Relaxed surfaces of Zr5Sb3S (P63/mcm)

Miller indices refer to the conventional cell with roughly a = 8.5 Å, c = 6.1 Å. A slab's termination, or an adsorbate's site, needn't be the most stable one. Unless it was free, the lattice is the bulk crystal's, which may come from another functional.

A (11-22) slab (6 S, 18 Sb and 30 Zr atoms), relaxed in r2SCAN:
54
Lattice="10.4256 0 0 0 14.6582 0 0 0 21.4032" pbc="T T F"
Sb 7.324 0 7.556
Sb 6.431 4.433 7.832
Sb 6.431 10.225 7.832
S 3.693 0 7.946
S 8.814 7.329 7.866
Sb 0.569 4.381 8.016
Sb 0.569 10.277 8.016
Zr 2.015 1.867 8.138
Zr 2.015 12.791 8.138
Zr 8.776 2.463 8.266
Zr 8.776 12.195 8.266
Zr 3.506 4.762 8.37
Zr 0.905 7.329 8.444
Zr 3.506 9.896 8.37
Zr 6.42 7.329 8.584
Sb 10.42 0 8.911
Zr 5.338 1.849 8.93
Zr 5.338 12.81 8.93
Zr 8.789 5.568 9.81
Sb 3.635 7.329 9.773
Zr 8.789 9.09 9.81
Sb 3.111 2.982 10.602
Sb 3.111 11.677 10.602
Zr 2.64 0 10.706
S 5.334 0 10.702
Zr 8.028 0 10.697
Zr 0.121 2.471 10.702
Zr 5.334 4.947 10.702
S 0.121 7.329 10.702
Zr 5.334 9.711 10.702
Zr 0.121 12.187 10.702
Sb 7.556 2.982 10.802
Sb 7.556 11.677 10.802
Zr 1.879 5.568 11.593
Sb 7.032 7.329 11.63
Zr 1.879 9.09 11.593
Sb 0.248 0 12.492
Zr 5.33 1.849 12.473
Zr 5.33 12.81 12.473
Zr 4.248 7.329 12.819
Zr 7.161 4.762 13.033
Zr 9.763 7.329 12.959
Zr 7.161 9.896 13.033
Zr 1.891 2.463 13.137
Zr 1.891 12.195 13.137
Zr 8.653 1.867 13.265
Zr 8.653 12.791 13.265
Sb 10.098 4.381 13.387
Sb 10.098 10.277 13.387
S 6.975 0 13.457
S 1.854 7.329 13.537
Sb 4.237 4.433 13.571
Sb 4.237 10.225 13.571
Sb 3.344 0 13.848

A (11-22) slab with H added as an adsorbate (1 H, 6 S, 18 Sb and 30 Zr atoms), relaxed in r2SCAN with the first 31 atoms held:
55
Lattice="10.4256 0 0 0 14.6582 0 0 0 21.4032" pbc="T T F"
Sb 7.324 0 6.306
Sb 6.431 4.433 6.582
S 8.814 7.329 6.616
Sb 6.431 10.225 6.582
S 3.693 0 6.696
Sb 0.569 4.381 6.766
Sb 0.569 10.277 6.766
Zr 2.015 1.867 6.888
Zr 2.015 12.791 6.888
Zr 8.776 2.463 7.016
Zr 8.776 12.195 7.016
Zr 3.506 4.762 7.12
Zr 3.506 9.896 7.12
Zr 0.905 7.329 7.194
Zr 6.42 7.329 7.334
Sb 10.42 0 7.661
Zr 5.338 1.849 7.68
Zr 5.338 12.81 7.68
Sb 3.635 7.329 8.523
Zr 8.789 5.568 8.56
Zr 8.789 9.09 8.56
Zr 8.028 0 9.447
Sb 3.111 2.982 9.352
Sb 3.111 11.677 9.352
Zr 2.64 0 9.456
S 5.334 0 9.452
Zr 0.121 2.471 9.452
Zr 5.334 4.947 9.452
S 0.121 7.329 9.452
Zr 5.334 9.711 9.452
Zr 0.121 12.187 9.452
Sb 7.557 2.982 9.527
Sb 7.558 11.678 9.551
Zr 1.871 5.562 10.326
Zr 1.88 9.094 10.332
Sb 7.033 7.335 10.37
Sb 0.247 0.002 11.236
Zr 5.316 12.795 11.216
Zr 5.346 1.864 11.26
Zr 4.262 7.326 11.561
Zr 9.757 7.322 11.707
Zr 7.134 4.739 11.793
Zr 7.158 9.896 11.781
Zr 1.877 2.463 11.885
Zr 1.888 12.209 11.881
Zr 8.613 1.878 12.008
Zr 8.674 12.785 12.005
Sb 10.09 4.383 12.116
Sb 10.101 10.265 12.14
S 6.977 14.604 12.208
Sb 4.165 4.454 12.304
S 1.859 7.33 12.269
Sb 4.235 10.221 12.325
Sb 3.36 0.011 12.595
H 6.847 2.841 12.552

A (11-22) slab with H added as an adsorbate (1 H, 6 S, 18 Sb and 30 Zr atoms), relaxed in r2SCAN with the first 31 atoms held:
55
Lattice="10.4256 0 0 0 14.6582 0 0 0 21.4032" pbc="T T F"
Sb 7.324 0 6.306
Sb 6.431 4.433 6.582
S 8.814 7.329 6.616
Sb 6.431 10.225 6.582
S 3.693 0 6.696
Sb 0.569 4.381 6.766
Sb 0.569 10.277 6.766
Zr 2.015 1.867 6.888
Zr 2.015 12.791 6.888
Zr 8.776 2.463 7.016
Zr 8.776 12.195 7.016
Zr 3.506 4.762 7.12
Zr 3.506 9.896 7.12
Zr 0.905 7.329 7.194
Zr 6.42 7.329 7.334
Sb 10.42 0 7.661
Zr 5.338 1.849 7.68
Zr 5.338 12.81 7.68
Sb 3.635 7.329 8.523
Zr 8.789 5.568 8.56
Zr 8.789 9.09 8.56
Zr 8.028 0 9.447
Sb 3.111 2.982 9.352
Sb 3.111 11.677 9.352
Zr 2.64 0 9.456
S 5.334 0 9.452
Zr 0.121 2.471 9.452
Zr 5.334 4.947 9.452
S 0.121 7.329 9.452
Zr 5.334 9.711 9.452
Zr 0.121 12.187 9.452
Sb 7.555 11.678 9.547
Sb 7.56 3.003 9.585
Zr 1.885 5.562 10.321
Sb 6.977 7.351 10.286
Zr 1.884 9.098 10.315
Zr 5.33 1.817 11.232
Zr 5.327 12.806 11.223
Sb 0.251 14.646 11.242
Zr 4.228 7.324 11.562
Zr 9.684 7.223 11.737
Zr 7.253 4.894 11.846
Zr 7.146 9.884 11.77
Zr 1.956 2.423 11.894
Zr 1.872 12.163 11.885
Zr 8.647 1.842 12.017
Zr 8.658 12.773 12.01
Sb 10.187 4.284 12.065
Sb 10.079 10.224 12.09
S 6.97 14.633 12.227
Sb 4.297 4.43 12.308
S 1.818 7.316 12.265
Sb 4.226 10.217 12.321
Sb 3.35 14.617 12.608
H 8.182 6.422 12.832

A (11-22) slab with H added as an adsorbate (1 H, 6 S, 18 Sb and 30 Zr atoms), relaxed in r2SCAN with the first 31 atoms held:
55
Lattice="10.4256 0 0 0 14.6582 0 0 0 21.4032" pbc="T T F"
Sb 7.324 0 6.306
Sb 6.431 4.433 6.582
S 8.814 7.329 6.616
Sb 6.431 10.225 6.582
S 3.693 0 6.696
Sb 0.569 4.381 6.766
Sb 0.569 10.277 6.766
Zr 2.015 1.867 6.888
Zr 2.015 12.791 6.888
Zr 8.776 2.463 7.016
Zr 8.776 12.195 7.016
Zr 3.506 4.762 7.12
Zr 3.506 9.896 7.12
Zr 0.905 7.329 7.194
Zr 6.42 7.329 7.334
Sb 10.42 0 7.661
Zr 5.338 1.849 7.68
Zr 5.338 12.81 7.68
Sb 3.635 7.329 8.523
Zr 8.789 5.568 8.56
Zr 8.789 9.09 8.56
Zr 8.028 0 9.447
Sb 3.111 2.982 9.352
Sb 3.111 11.677 9.352
Zr 2.64 0 9.456
S 5.334 0 9.452
Zr 0.121 2.471 9.452
Zr 5.334 4.947 9.452
S 0.121 7.329 9.452
Zr 5.334 9.711 9.452
Zr 0.121 12.187 9.452
Sb 7.559 3.007 9.58
Sb 7.559 11.651 9.58
Sb 6.971 7.329 10.214
Zr 1.887 5.563 10.329
Zr 1.887 9.095 10.329
Sb 0.244 0 11.238
Zr 5.332 1.835 11.232
Zr 5.332 12.823 11.232
Zr 4.233 7.329 11.551
Zr 9.707 7.329 11.736
Zr 7.204 4.923 11.828
Zr 7.204 9.735 11.828
Zr 1.901 2.461 11.887
Zr 1.901 12.197 11.887
Zr 8.657 1.884 12.012
Zr 8.657 12.774 12.012
Sb 10.121 4.379 12.105
Sb 10.121 10.279 12.105
S 6.986 0 12.219
Sb 4.268 4.434 12.308
S 1.83 7.329 12.267
Sb 4.268 10.224 12.308
Sb 3.35 0 12.605
H 7.972 7.329 12.789

A (11-22) slab with N added as an adsorbate (1 N, 6 S, 18 Sb and 30 Zr atoms), relaxed in r2SCAN with the first 31 atoms held:
55
Lattice="10.4256 0 0 0 14.6582 0 0 0 21.4032" pbc="T T F"
Sb 7.324 0 6.306
Sb 6.431 4.433 6.582
S 8.814 7.329 6.616
Sb 6.431 10.225 6.582
S 3.693 0 6.696
Sb 0.569 4.381 6.766
Sb 0.569 10.277 6.766
Zr 2.015 1.867 6.888
Zr 2.015 12.791 6.888
Zr 8.776 2.463 7.016
Zr 8.776 12.195 7.016
Zr 3.506 4.762 7.12
Zr 3.506 9.896 7.12
Zr 0.905 7.329 7.194
Zr 6.42 7.329 7.334
Sb 10.42 0 7.661
Zr 5.338 1.849 7.68
Zr 5.338 12.81 7.68
Sb 3.635 7.329 8.523
Zr 8.789 5.568 8.56
Zr 8.789 9.09 8.56
Zr 8.028 0 9.447
Sb 3.111 2.982 9.352
Sb 3.111 11.677 9.352
Zr 2.64 0 9.456
S 5.334 0 9.452
Zr 0.121 2.471 9.452
Zr 5.334 4.947 9.452
S 0.121 7.329 9.452
Zr 5.334 9.711 9.452
Zr 0.121 12.187 9.452
Sb 7.559 11.669 9.518
Sb 7.567 2.987 9.559
Zr 1.886 5.566 10.327
Zr 1.834 9.102 10.3
Sb 7.033 7.342 10.368
Zr 5.325 1.907 11.211
Sb 0.227 14.649 11.23
Zr 5.391 12.71 11.377
Zr 4.263 7.308 11.554
Zr 9.76 7.319 11.709
Zr 7.175 4.787 11.78
Zr 1.892 2.454 11.883
Zr 7.063 9.937 11.919
Zr 1.884 12.192 11.897
Zr 8.733 1.942 12.025
Sb 10.069 10.289 12.042
Zr 8.528 12.763 12.089
S 7.019 0.184 12.195
Sb 10.13 4.431 12.172
Sb 4.242 4.446 12.33
S 1.853 7.329 12.257
Sb 4.019 10.133 12.264
N 6.777 11.83 12.627
Sb 3.367 14.649 12.571

A (11-22) slab (6 S, 18 Sb and 30 Zr atoms), relaxed in HSE06+D4 with the first 31 atoms held:
54
Lattice="10.4256 0 0 0 14.6582 0 0 0 21.4032" pbc="T T F"
Sb 7.324 0 6.306
Sb 6.431 4.433 6.582
S 8.814 7.329 6.616
Sb 6.431 10.225 6.582
S 3.693 0 6.696
Sb 0.569 4.381 6.766
Sb 0.569 10.277 6.766
Zr 2.015 1.867 6.888
Zr 2.015 12.791 6.888
Zr 8.776 2.463 7.016
Zr 8.776 12.195 7.016
Zr 3.506 4.762 7.12
Zr 3.506 9.896 7.12
Zr 0.905 7.329 7.194
Zr 6.42 7.329 7.334
Sb 10.42 0 7.661
Zr 5.338 1.849 7.68
Zr 5.338 12.81 7.68
Sb 3.635 7.329 8.523
Zr 8.789 5.568 8.56
Zr 8.789 9.09 8.56
Zr 8.028 0 9.447
Sb 3.111 2.982 9.352
Sb 3.111 11.677 9.352
Zr 2.64 0 9.456
S 5.334 0 9.452
Zr 0.121 2.471 9.452
Zr 5.334 4.947 9.452
S 0.121 7.329 9.452
Zr 5.334 9.711 9.452
Zr 0.121 12.187 9.452
Sb 7.554 2.985 9.524
Sb 7.554 11.674 9.524
Zr 1.874 5.576 10.29
Sb 7.033 7.329 10.347
Zr 1.874 9.082 10.29
Sb 0.235 0 11.2
Zr 5.337 1.851 11.186
Zr 5.337 12.807 11.186
Zr 4.242 7.329 11.529
Zr 7.155 4.771 11.746
Zr 9.77 7.329 11.68
Zr 7.155 9.888 11.746
Zr 1.88 2.447 11.855
Zr 1.88 12.212 11.855
Zr 8.66 1.874 11.974
Sb 10.093 4.38 12.029
Sb 10.093 10.278 12.029
Zr 8.66 12.784 11.974
S 6.997 0 12.105
S 1.861 7.329 12.226
Sb 4.222 4.431 12.254
Sb 4.222 10.227 12.254
Sb 3.364 0 12.532

A (11-22) slab with H added as an adsorbate (1 H, 6 S, 18 Sb and 30 Zr atoms), relaxed in HSE06+D4 with the first 31 atoms held:
55
Lattice="10.4256 0 0 0 14.6582 0 0 0 21.4032" pbc="T T F"
Sb 7.324 0 6.306
Sb 6.431 4.433 6.582
S 8.814 7.329 6.616
Sb 6.431 10.225 6.582
S 3.693 0 6.696
Sb 0.569 4.381 6.766
Sb 0.569 10.277 6.766
Zr 2.015 1.867 6.888
Zr 2.015 12.791 6.888
Zr 8.776 2.463 7.016
Zr 8.776 12.195 7.016
Zr 3.506 4.762 7.12
Zr 3.506 9.896 7.12
Zr 0.905 7.329 7.194
Zr 6.42 7.329 7.334
Sb 10.42 0 7.661
Zr 5.338 1.849 7.68
Zr 5.338 12.81 7.68
Sb 3.635 7.329 8.523
Zr 8.789 5.568 8.56
Zr 8.789 9.09 8.56
Zr 8.028 0 9.447
Sb 3.111 2.982 9.352
Sb 3.111 11.677 9.352
Zr 2.64 0 9.456
S 5.334 0 9.452
Zr 0.121 2.471 9.452
Zr 5.334 4.947 9.452
S 0.121 7.329 9.452
Zr 5.334 9.711 9.452
Zr 0.121 12.187 9.452
Sb 7.552 2.982 9.497
Sb 7.556 11.678 9.525
Zr 1.865 5.57 10.278
Sb 7.031 7.336 10.339
Zr 1.877 9.081 10.285
Sb 0.237 0.001 11.194
Zr 5.352 1.868 11.219
Zr 5.322 12.79 11.181
Zr 4.256 7.323 11.522
Zr 7.136 4.744 11.747
Zr 9.765 7.316 11.676
Zr 7.15 9.893 11.743
Zr 1.868 2.448 11.854
Zr 1.878 12.222 11.85
Zr 8.614 1.876 11.961
Sb 10.087 4.374 12.007
Sb 10.095 10.265 12.023
Zr 8.684 12.779 11.966
S 6.992 14.603 12.114
Sb 4.154 4.453 12.238
S 1.866 7.327 12.216
Sb 4.216 10.221 12.257
Sb 3.373 0.01 12.53
H 6.847 2.844 12.496

A (11-22) slab with N added as an adsorbate (1 N, 6 S, 18 Sb and 30 Zr atoms), relaxed in HSE06+D4 with the first 31 atoms held:
55
Lattice="10.4256 0 0 0 14.6582 0 0 0 21.4032" pbc="T T F"
Sb 7.324 0 6.306
Sb 6.431 4.433 6.582
S 8.814 7.329 6.616
Sb 6.431 10.225 6.582
S 3.693 0 6.696
Sb 0.569 4.381 6.766
Sb 0.569 10.277 6.766
Zr 2.015 1.867 6.888
Zr 2.015 12.791 6.888
Zr 8.776 2.463 7.016
Zr 8.776 12.195 7.016
Zr 3.506 4.762 7.12
Zr 3.506 9.896 7.12
Zr 0.905 7.329 7.194
Zr 6.42 7.329 7.334
Sb 10.42 0 7.661
Zr 5.338 1.849 7.68
Zr 5.338 12.81 7.68
Sb 3.635 7.329 8.523
Zr 8.789 5.568 8.56
Zr 8.789 9.09 8.56
Zr 8.028 0 9.447
Sb 3.111 2.982 9.352
Sb 3.111 11.677 9.352
Zr 2.64 0 9.456
S 5.334 0 9.452
Zr 0.121 2.471 9.452
Zr 5.334 4.947 9.452
S 0.121 7.329 9.452
Zr 5.334 9.711 9.452
Zr 0.121 12.187 9.452
Sb 7.564 2.988 9.533
Sb 7.557 11.672 9.486
Zr 1.884 5.574 10.272
Sb 7.03 7.343 10.341
Zr 1.828 9.097 10.251
Zr 5.333 1.907 11.181
Sb 0.21 14.649 11.189
Zr 5.394 12.695 11.336
Zr 4.254 7.311 11.515
Zr 7.169 4.791 11.743
Zr 9.758 7.321 11.675
Zr 1.881 2.44 11.85
Zr 7.064 9.945 11.879
Sb 10.062 10.289 11.939
Zr 1.867 12.215 11.862
Zr 8.739 1.941 11.991
Sb 10.123 4.425 12.041
Zr 8.531 12.758 12.037
S 7.033 0.172 12.103
S 1.856 7.327 12.195
Sb 4.003 10.137 12.194
Sb 4.227 4.445 12.263
Sb 3.379 14.652 12.506
N 6.781 11.83 12.565
